Relaxed structures: CdSe/CdS0.375Te0.625 on ZnTe(001)

Each layer is strained to the substrate's lattice, and an alloy is one quasirandom cell.

Bulk CdS0.375Te0.625, strained in its (001) plane (CdS0.375Te0.625), relaxed in r2SCAN+rVV10:
{"group": "Pm", "cell": {"a": 8.608, "b": 8.608, "c": 13.04, "beta": 90.0}, "sites": [["Cd", "1a", 0.2528, 0, 0.3115], ["Cd", "1a", 0.2689, 0, 0.8214], ["Cd", "1a", 0.73, 0, 0.8248], ["Cd", "1a", 0.7506, 0, 0.3342], ["Cd", "1b", 0.2482, 0.5, 0.8067], ["Cd", "1b", 0.2671, 0.5, 0.298], ["Cd", "1b", 0.7301, 0.5, 0.3209], ["Cd", "1b", 0.7502, 0.5, 0.8106], ["Cd", "2c", 0.0014, 0.2299, 0.5511], ["Cd", "2c", 0.0198, 0.2492, 0.0812], ["Cd", "2c", 0.4827, 0.2319, 0.0664], ["Cd", "2c", 0.4969, 0.2504, 0.5377], ["S", "1a", 0.0096, 0, 0.4285], ["S", "1a", 0.4925, 0, 0.4305], ["S", "1a", 0.4955, 0, 0.9452], ["S", "1b", 0.4885, 0.5, 0.4304], ["S", "2c", 0.2588, 0.2436, 0.1958], ["Te", "1a", 0.0033, 0, 0.9441], ["Te", "1b", 0.0034, 0.5, 0.9456], ["Te", "1b", 0.0079, 0.5, 0.4305], ["Te", "1b", 0.4954, 0.5, 0.9444], ["Te", "2c", 0.2561, 0.2426, 0.6806], ["Te", "2c", 0.743, 0.243, 0.6799], ["Te", "2c", 0.7442, 0.2433, 0.1937]]}

A superlattice of the two layers (48 Cd, 11 S, 24 Se and 13 Te atoms), relaxed in r2SCAN:
96
Lattice="8.6083 0 0 0 8.6083 0 0 0 38.0269" pbc="T T T"
Cd 4.261 0.004 0.621
Cd 4.261 4.3 0.621
Cd 0.045 0.116 0.731
Cd 0.045 4.188 0.731
Se 6.428 0.021 2.183
Se 6.428 4.283 2.183
Se 2.185 0.023 2.278
Se 2.185 4.281 2.278
Cd 6.453 6.456 3.728
Cd 2.179 2.152 3.849
Cd 6.428 2.152 3.776
Cd 2.153 6.456 3.792
Se 8.588 2.152 5.333
Se 4.32 6.456 5.328
Se 8.589 6.456 5.318
Se 4.324 2.152 5.387
Cd 4.305 4.323 6.909
Cd 8.602 4.309 6.886
Cd 4.305 8.59 6.909
Cd 8.602 8.604 6.886
Se 2.143 4.307 8.453
Se 6.459 4.307 8.453
Se 2.143 8.606 8.453
Se 6.459 8.606 8.453
Cd 2.149 2.152 10.013
Cd 6.454 2.152 10
Cd 2.151 6.456 10.016
Cd 6.452 6.456 10.003
Se 4.311 2.152 11.565
Se 8.597 2.152 11.564
Se 4.311 6.456 11.566
Se 8.597 6.456 11.557
Cd 4.33 0.001 13.124
Cd 4.33 4.303 13.124
Cd 8.579 4.309 13.113
Cd 8.579 8.603 13.113
Se 2.145 4.314 14.626
Se 2.145 8.599 14.626
Se 6.461 4.314 14.72
Se 6.461 8.598 14.72
Cd 2.117 2.152 16.146
Cd 2.151 6.456 16.181
Cd 6.492 2.152 16.274
Cd 6.46 6.456 16.313
Se 4.249 2.152 17.718
Se 0.061 2.152 17.808
Se 0.061 6.456 17.812
Se 4.248 6.456 17.798
Cd 4.153 0.044 19.31
Cd 4.153 4.26 19.309
Cd 0.169 4.306 19.382
Cd 0.169 8.607 19.382
Te 6.437 0.034 20.921
Te 6.437 4.269 20.921
S 2.189 0.034 20.954
S 2.189 4.27 20.954
Cd 2.265 6.456 22.326
Cd 2.17 2.152 22.461
Cd 6.317 6.456 22.622
Cd 6.461 2.152 22.739
S 0.075 2.152 24.014
S 4.242 2.152 24.025
S 4.212 6.456 24.03
Te 0.071 6.456 24.096
Cd 4.277 4.307 25.45
Cd 4.277 8.605 25.45
Cd 0.017 0.191 25.649
Cd 0.017 4.113 25.649
Te 2.214 0.065 27.342
Te 6.392 0.065 27.328
Te 2.214 4.239 27.342
Te 6.392 4.24 27.328
Cd 2.132 6.456 29.004
Cd 6.468 6.456 29.039
Cd 2.311 2.152 29.197
Cd 6.285 2.152 29.234
Te 0.026 2.152 30.812
S 4.267 2.152 30.816
Te 0.028 6.456 30.83
Te 4.273 6.456 30.801
Cd 4.17 0.153 32.409
Cd 4.17 4.151 32.409
Cd 0.167 0.007 32.616
Cd 0.167 4.297 32.616
S 2.237 0.062 34.107
Te 6.404 0.067 34.103
S 2.237 4.242 34.107
Te 6.404 4.237 34.103
Cd 2.333 6.456 35.44
Cd 2.178 2.152 35.651
Cd 6.246 6.456 35.76
Cd 6.468 2.152 35.966
Te 0.072 6.456 37.131
S 0.095 2.152 37.206
S 4.235 2.152 37.227
S 4.193 6.456 37.23
